Relaxed structures from a DFT study of the C vacancy at the Si core of the Lomer edge dislocation in SiC (F-43m)

They can include metastable forms and reference structures, such as a clean host or a free molecule. Learned potentials proposed many of the starting structures, and made any amorphous part.

The defect in the dipole's cell (C279Si280, net moment 2 μB), relaxed in r2SCAN:
559
Lattice="15.3561 -15.482 -1.5404 15.3562 15.482 1.5401 0 0 12.3218" pbc="T T T"
Si 15.302 -13.823 -0.001
C 13.909 -12.652 0
C 16.957 -12.726 -0.001
Si 15.742 -9.395 0.001
Si 18.82 -9.44 0
Si 12.734 -9.317 0
Si 9.728 -9.204 0
C 14.273 -8.262 0.001
C 17.309 -8.303 0.001
C 20.425 -8.348 0.001
C 8.187 -8.191 0
C 11.268 -8.204 0
Si 6.649 -5.157 0
Si 9.726 -5.157 0
Si 12.736 -5.07 0.001
Si 15.736 -4.992 0.002
Si 18.822 -4.949 0.002
Si 21.967 -4.881 0.001
Si 25.12 -4.881 0.001
C 8.187 -4.172 0
C 5.176 -4.056 0
C 11.198 -4.056 0
C 14.173 -3.912 0.002
C 17.22 -3.863 0.002
C 20.342 -3.792 0.001
C 26.745 -3.793 0.001
C 23.544 -3.694 0.001
Si 7.026 -1.026 -0.005
Si 9.349 -1.026 -0.005
Si 4.126 -0.71 0.013
Si 12.249 -0.71 0.013
Si 1.101 -0.591 0.001
Si 15.274 -0.591 0.001
Si 18.367 -0.519 0.001
Si 28.72 -0.519 0.001
Si 21.555 -0.365 0
Si 25.533 -0.365 0
C 8.187 2.41 1.414
C 15.061 -14.908 1.54
Si 14.07 -11.564 1.54
Si 17.118 -11.633 1.539
C 18.756 -10.562 1.538
C 15.661 -10.489 1.54
C 12.675 -10.372 1.54
Si 8.187 -7.179 1.541
Si 11.271 -7.183 1.541
Si 14.286 -7.194 1.541
Si 17.325 -7.193 1.542
Si 20.434 -7.205 1.542
Si 23.544 -7.212 1.54
C 6.641 -6.171 1.541
C 9.734 -6.171 1.541
C 12.777 -6.116 1.541
C 15.789 -6.084 1.542
C 18.868 -6.076 1.542
C 21.989 -6.039 1.541
Si 8.187 -3.167 1.539
Si 5.247 -3.014 1.541
Si 11.127 -3.014 1.541
Si 14.055 -2.832 1.546
Si 17.104 -2.762 1.542
Si 20.261 -2.668 1.541
Si 26.827 -2.668 1.541
Si 23.544 -2.538 1.541
C 6.77 -2.042 1.536
C 9.605 -2.042 1.536
C 15.477 -1.676 1.542
C 18.567 -1.614 1.541
C 28.52 -1.614 1.541
C 21.775 -1.481 1.541
C 25.313 -1.482 1.541
Si 6.207 1.428 1.509
Si 10.169 1.427 1.509
Si 3.029 1.591 1.536
Si 13.346 1.591 1.536
Si 16.429 1.659 1.539
Si 19.445 1.757 1.54
Si 27.643 1.758 1.54
Si 22.256 2.086 1.54
Si 24.832 2.086 1.54
C 4.764 2.655 1.531
C 11.611 2.655 1.532
C 14.774 2.756 1.539
C 17.822 2.83 1.54
C 20.704 3.05 1.54
C 26.384 3.05 1.54
C 23.544 3.323 1.54
Si 6.612 5.951 1.536
Si 9.763 5.95 1.536
Si 12.911 6.042 1.541
Si 15.989 6.087 1.541
Si 18.997 6.165 1.541
Si 22.004 6.278 1.541
C 8.187 7.107 1.536
C 11.306 7.134 1.541
C 14.422 7.179 1.541
C 17.458 7.22 1.541
C 20.463 7.278 1.541
Si 18.995 10.412 1.541
Si 12.909 10.533 1.542
Si 15.995 10.49 1.542
C 14.511 11.619 1.542
C 17.558 11.57 1.543
C 3.906 -1.777 1.551
C 12.469 -1.777 1.551
Si 8.187 3.581 3.036
Si 15.309 -13.821 3.08
C 13.913 -12.652 3.08
C 16.964 -12.726 3.08
Si 15.745 -9.397 3.08
Si 18.826 -9.446 3.08
Si 12.735 -9.317 3.08
Si 9.728 -9.205 3.08
C 20.433 -8.359 3.08
C 14.275 -8.264 3.08
C 17.314 -8.307 3.08
C 8.187 -8.192 3.08
C 11.269 -8.205 3.08
Si 6.65 -5.156 3.081
Si 9.725 -5.156 3.081
Si 12.735 -5.07 3.081
Si 15.736 -4.992 3.082
Si 18.823 -4.95 3.081
Si 21.968 -4.883 3.081
Si 25.12 -4.883 3.081
C 8.187 -4.169 3.081
C 5.178 -4.055 3.081
C 11.197 -4.055 3.081
C 14.171 -3.912 3.084
C 17.219 -3.862 3.081
C 20.342 -3.793 3.081
C 26.745 -3.793 3.081
C 23.544 -3.695 3.081
Si 7.037 -1.033 3.077
Si 9.338 -1.033 3.077
Si 4.17 -0.68 3.079
Si 12.205 -0.68 3.079
Si 1.118 -0.586 3.08
Si 15.257 -0.586 3.08
Si 18.36 -0.517 3.08
Si 28.727 -0.517 3.08
Si 21.553 -0.365 3.08
Si 25.535 -0.365 3.08
C 5.895 0.383 3.073
C 10.48 0.383 3.074
C 2.792 0.513 3.08
C 13.583 0.513 3.08
C 16.67 0.574 3.081
C 19.765 0.672 3.081
C 27.323 0.672 3.08
C 22.726 1.069 3.08
C 24.362 1.069 3.08
Si 4.902 3.757 3.076
Si 11.473 3.757 3.076
Si 14.613 3.849 3.08
Si 17.662 3.918 3.08
Si 20.611 4.101 3.08
Si 26.476 4.101 3.08
Si 23.544 4.289 3.08
C 6.594 4.778 3.07
C 9.781 4.778 3.07
C 12.975 4.919 3.079
C 16.071 4.993 3.08
C 19.056 5.11 3.081
C 22.014 5.271 3.08
C 25.073 5.272 3.08
Si 11.297 8.277 3.082
Si 14.406 8.288 3.082
Si 17.445 8.288 3.081
Si 20.46 8.299 3.081
C 9.742 9.443 3.081
C 12.863 9.406 3.083
C 15.942 9.398 3.082
C 18.954 9.366 3.081
Si 17.676 12.65 3.087
Si 14.627 12.72 3.082
C 16.254 13.806 3.082
C 15.061 -14.908 4.621
Si 14.07 -11.564 4.621
Si 17.118 -11.633 4.621
C 18.756 -10.563 4.622
C 15.661 -10.489 4.621
C 12.675 -10.373 4.621
Si 8.187 -7.179 4.62
Si 11.271 -7.183 4.62
Si 14.286 -7.195 4.62
Si 17.325 -7.194 4.62
Si 20.434 -7.205 4.619
Si 23.544 -7.212 4.621
C 6.642 -6.172 4.621
C 9.733 -6.172 4.621
C 12.777 -6.117 4.62
C 15.79 -6.086 4.62
C 18.868 -6.076 4.619
C 21.989 -6.039 4.62
Si 8.187 -3.165 4.621
Si 5.25 -3.012 4.621
Si 11.124 -3.012 4.621
Si 14.045 -2.824 4.621
Si 17.1 -2.76 4.62
Si 20.259 -2.668 4.62
Si 26.828 -2.668 4.62
Si 23.544 -2.539 4.62
C 6.77 -2.04 4.621
C 9.605 -2.04 4.621
C 3.926 -1.758 4.621
C 12.449 -1.758 4.621
C 15.469 -1.672 4.62
C 18.563 -1.613 4.62
C 28.524 -1.613 4.62
C 21.773 -1.481 4.62
C 25.314 -1.481 4.62
Si 6.231 1.435 4.621
Si 10.144 1.435 4.621
Si 3.043 1.596 4.621
Si 13.332 1.596 4.621
Si 16.422 1.66 4.621
Si 19.442 1.758 4.621
Si 27.646 1.758 4.621
Si 22.255 2.086 4.621
Si 24.832 2.086 4.621
C 8.187 2.406 4.621
C 4.776 2.655 4.621
C 11.599 2.655 4.621
C 14.767 2.756 4.621
C 17.819 2.83 4.621
C 20.702 3.049 4.621
C 26.385 3.049 4.621
C 23.544 3.323 4.621
Si 6.624 5.936 4.621
Si 9.751 5.936 4.621
Si 12.905 6.036 4.621
Si 15.986 6.085 4.621
Si 18.996 6.164 4.621
Si 22.003 6.277 4.621
C 8.187 7.103 4.621
C 11.298 7.122 4.621
C 14.417 7.175 4.621
C 17.456 7.218 4.621
C 20.462 7.277 4.621
Si 18.996 10.412 4.622
Si 12.909 10.532 4.621
Si 15.995 10.49 4.623
C 14.512 11.619 4.622
C 17.559 11.57 4.625
Si 15.302 -13.823 6.162
C 13.909 -12.652 6.161
C 16.957 -12.726 6.162
Si 15.742 -9.395 6.16
Si 18.82 -9.44 6.161
Si 12.734 -9.317 6.161
Si 9.727 -9.205 6.161
C 14.273 -8.262 6.16
C 17.309 -8.303 6.16
C 20.425 -8.348 6.16
C 8.187 -8.191 6.161
C 11.268 -8.204 6.161
Si 6.65 -5.156 6.16
Si 9.725 -5.156 6.16
Si 12.735 -5.07 6.16
Si 15.735 -4.992 6.158
Si 18.821 -4.948 6.159
Si 21.967 -4.881 6.16
Si 25.12 -4.881 6.16
C 8.187 -4.169 6.161
C 5.178 -4.055 6.16
C 11.197 -4.055 6.16
C 14.171 -3.912 6.157
C 17.218 -3.862 6.159
C 20.342 -3.792 6.16
C 26.746 -3.792 6.16
C 23.544 -3.694 6.16
Si 7.037 -1.033 6.164
Si 9.338 -1.033 6.164
Si 4.17 -0.68 6.162
Si 12.205 -0.68 6.162
Si 1.118 -0.586 6.161
Si 15.257 -0.586 6.161
Si 18.36 -0.517 6.161
Si 28.727 -0.517 6.161
Si 21.553 -0.365 6.161
Si 25.535 -0.365 6.161
C 5.895 0.383 6.168
C 10.48 0.383 6.168
C 2.792 0.513 6.162
C 13.583 0.513 6.162
C 16.67 0.574 6.161
C 19.765 0.672 6.161
C 27.323 0.672 6.161
C 22.726 1.069 6.161
C 24.362 1.069 6.161
Si 8.187 3.581 6.205
Si 4.901 3.757 6.165
Si 11.473 3.757 6.165
Si 14.613 3.849 6.162
Si 17.662 3.918 6.161
Si 20.611 4.101 6.161
Si 26.476 4.101 6.161
Si 23.544 4.289 6.161
C 6.594 4.778 6.172
C 9.781 4.778 6.172
C 12.975 4.919 6.163
C 16.071 4.993 6.161
C 19.056 5.109 6.161
C 22.014 5.271 6.161
C 25.073 5.271 6.161
Si 11.297 8.277 6.159
Si 14.406 8.287 6.16
Si 17.445 8.287 6.16
Si 20.46 8.298 6.161
C 9.742 9.443 6.161
C 12.863 9.405 6.16
C 15.941 9.396 6.16
C 18.954 9.365 6.161
Si 14.631 12.722 6.16
Si 17.686 12.658 6.161
C 16.262 13.81 6.161
C 15.046 -14.911 7.701
Si 14.063 -11.564 7.702
Si 17.103 -11.632 7.702
C 18.74 -10.554 7.702
C 15.652 -10.486 7.701
C 12.671 -10.371 7.701
Si 8.187 -7.179 7.701
Si 11.27 -7.183 7.701
Si 14.284 -7.194 7.7
Si 17.322 -7.191 7.7
Si 20.428 -7.195 7.698
Si 23.544 -7.204 7.701
C 6.641 -6.171 7.701
C 9.733 -6.171 7.701
C 12.776 -6.115 7.7
C 15.787 -6.083 7.7
C 18.863 -6.071 7.699
C 21.987 -6.034 7.7
Si 8.187 -3.167 7.703
Si 5.247 -3.014 7.701
Si 11.127 -3.014 7.701
Si 14.055 -2.833 7.695
Si 17.104 -2.762 7.7
Si 20.26 -2.668 7.7
Si 26.827 -2.668 7.7
Si 23.544 -2.538 7.7
C 6.77 -2.042 7.705
C 9.605 -2.042 7.705
C 3.906 -1.777 7.691
C 12.468 -1.777 7.69
C 15.477 -1.677 7.699
C 18.567 -1.615 7.7
C 28.52 -1.615 7.7
C 21.775 -1.482 7.701
C 25.313 -1.482 7.701
Si 6.207 1.428 7.732
Si 10.169 1.427 7.732
Si 3.029 1.591 7.705
Si 13.346 1.591 7.705
Si 16.429 1.659 7.702
Si 19.445 1.757 7.701
Si 27.643 1.758 7.701
Si 22.256 2.086 7.701
Si 24.832 2.086 7.701
C 4.764 2.655 7.71
C 11.611 2.655 7.71
C 14.774 2.756 7.702
C 17.822 2.83 7.701
C 20.704 3.049 7.701
C 26.384 3.049 7.701
C 23.544 3.323 7.701
Si 6.612 5.951 7.705
Si 9.763 5.95 7.705
Si 12.911 6.042 7.701
Si 15.989 6.086 7.701
Si 18.997 6.165 7.701
Si 22.004 6.277 7.701
C 8.187 7.107 7.705
C 11.306 7.133 7.7
C 14.422 7.178 7.7
C 17.458 7.22 7.701
C 20.463 7.278 7.701
Si 18.996 10.412 7.7
Si 12.91 10.533 7.699
Si 15.996 10.49 7.698
C 14.513 11.62 7.699
C 17.56 11.57 7.697
C 8.187 2.41 7.828
Si 15.283 -13.824 9.241
C 13.895 -12.652 9.241
C 16.917 -12.726 9.241
Si 15.739 -9.394 9.241
Si 18.814 -9.435 9.241
Si 12.732 -9.316 9.241
Si 9.727 -9.204 9.241
C 14.271 -8.261 9.241
C 17.305 -8.3 9.241
C 20.414 -8.333 9.241
C 8.187 -8.19 9.241
C 11.267 -8.203 9.241
Si 6.649 -5.157 9.241
Si 9.726 -5.157 9.241
Si 12.736 -5.07 9.241
Si 15.736 -4.992 9.24
Si 18.822 -4.948 9.241
Si 21.967 -4.879 9.241
Si 25.121 -4.879 9.241
C 8.187 -4.172 9.242
C 5.177 -4.056 9.242
C 11.198 -4.056 9.241
C 14.172 -3.912 9.239
C 17.22 -3.862 9.241
C 20.342 -3.792 9.241
C 26.745 -3.792 9.241
C 23.544 -3.693 9.241
Si 7.026 -1.026 9.246
Si 9.349 -1.026 9.246
Si 4.126 -0.71 9.228
Si 12.249 -0.71 9.228
Si 1.101 -0.591 9.241
Si 15.274 -0.591 9.24
Si 18.367 -0.519 9.241
Si 28.72 -0.519 9.241
Si 21.555 -0.365 9.241
Si 25.533 -0.365 9.241
C 5.795 0.32 9.22
C 10.581 0.319 9.22
C 2.76 0.501 9.241
C 13.615 0.501 9.241
C 16.685 0.571 9.241
C 19.771 0.671 9.241
C 27.316 0.671 9.241
C 22.727 1.069 9.241
C 24.361 1.069 9.241
Si 4.874 3.763 9.247
Si 11.501 3.762 9.247
Si 14.628 3.85 9.243
Si 17.668 3.918 9.242
Si 20.613 4.102 9.241
Si 26.474 4.102 9.241
Si 23.544 4.289 9.241
C 12.99 4.928 9.242
C 16.079 4.996 9.241
C 19.06 5.111 9.241
C 22.015 5.272 9.241
C 25.072 5.272 9.241
Si 11.303 8.286 9.239
Si 14.409 8.29 9.24
Si 17.446 8.288 9.241
Si 20.461 8.299 9.241
C 9.744 9.448 9.24
C 12.868 9.41 9.239
C 15.944 9.399 9.24
C 18.955 9.366 9.241
Si 17.676 12.649 9.235
Si 14.627 12.72 9.24
C 16.254 13.805 9.239
C 6.559 4.815 9.256
C 9.815 4.814 9.257
Si 8.187 3.691 9.392
C 15.046 -14.911 10.782
Si 14.063 -11.563 10.781
Si 17.103 -11.632 10.78
C 18.74 -10.553 10.781
C 15.652 -10.486 10.782
C 12.671 -10.371 10.782
Si 8.187 -7.179 10.782
Si 11.271 -7.183 10.782
Si 14.285 -7.194 10.782
Si 17.322 -7.191 10.783
Si 20.428 -7.195 10.784
Si 23.544 -7.204 10.782
C 6.641 -6.172 10.782
C 9.734 -6.172 10.782
C 12.777 -6.115 10.782
C 15.788 -6.082 10.782
C 18.864 -6.071 10.783
C 21.987 -6.034 10.782
Si 8.187 -3.169 10.782
Si 5.246 -3.014 10.782
Si 11.129 -3.014 10.782
Si 14.057 -2.832 10.782
Si 17.106 -2.763 10.782
Si 20.261 -2.668 10.782
Si 26.826 -2.668 10.782
Si 23.544 -2.538 10.782
C 6.77 -2.043 10.782
C 9.604 -2.043 10.782
C 3.905 -1.775 10.782
C 12.47 -1.775 10.782
C 15.481 -1.678 10.782
C 18.569 -1.615 10.782
C 28.518 -1.615 10.782
C 21.776 -1.482 10.782
C 25.312 -1.482 10.782
Si 5.943 1.333 10.782
Si 10.431 1.332 10.782
Si 2.972 1.587 10.782
Si 13.403 1.587 10.782
Si 16.448 1.658 10.782
Si 19.451 1.757 10.782
Si 27.636 1.757 10.782
Si 22.257 2.086 10.782
Si 24.83 2.086 10.782
C 4.644 2.656 10.782
C 11.731 2.655 10.782
C 14.814 2.755 10.782
C 17.836 2.83 10.782
C 20.708 3.05 10.782
C 26.38 3.05 10.782
C 23.544 3.324 10.782
Si 6.593 5.981 10.782
Si 9.782 5.98 10.782
Si 12.917 6.046 10.782
Si 15.992 6.088 10.782
Si 18.999 6.166 10.782
Si 22.004 6.278 10.782
C 8.187 7.119 10.782
C 11.317 7.149 10.782
C 14.426 7.181 10.782
C 17.46 7.221 10.782
C 20.464 7.279 10.782
Si 18.995 10.412 10.781
Si 12.91 10.534 10.781
Si 15.995 10.49 10.781
C 14.511 11.62 10.781
C 17.559 11.57 10.78
Si 8.187 3.691 12.171
C 5.795 0.32 12.343
C 10.581 0.319 12.344
C 2.76 0.501 12.323
C 13.615 0.501 12.323
C 16.685 0.571 12.322
C 19.771 0.671 12.322
C 27.316 0.671 12.322
C 22.727 1.069 12.322
C 24.361 1.069 12.322
Si 4.873 3.763 12.316
Si 11.501 3.762 12.316
Si 14.628 3.85 12.321
Si 17.668 3.918 12.322
Si 20.613 4.102 12.322
Si 26.474 4.102 12.322
Si 23.544 4.289 12.322
C 6.559 4.815 12.307
C 9.815 4.814 12.307
C 12.99 4.928 12.321
C 16.079 4.996 12.322
C 19.06 5.111 12.322
C 22.015 5.273 12.322
C 25.072 5.273 12.322
Si 11.303 8.287 12.325
Si 14.409 8.291 12.323
Si 17.446 8.288 12.322
Si 20.46 8.299 12.322
C 9.744 9.448 12.323
C 12.867 9.41 12.324
C 15.943 9.399 12.322
C 18.954 9.366 12.322
Si 17.674 12.65 12.322
Si 14.625 12.719 12.322
C 16.25 13.804 12.322
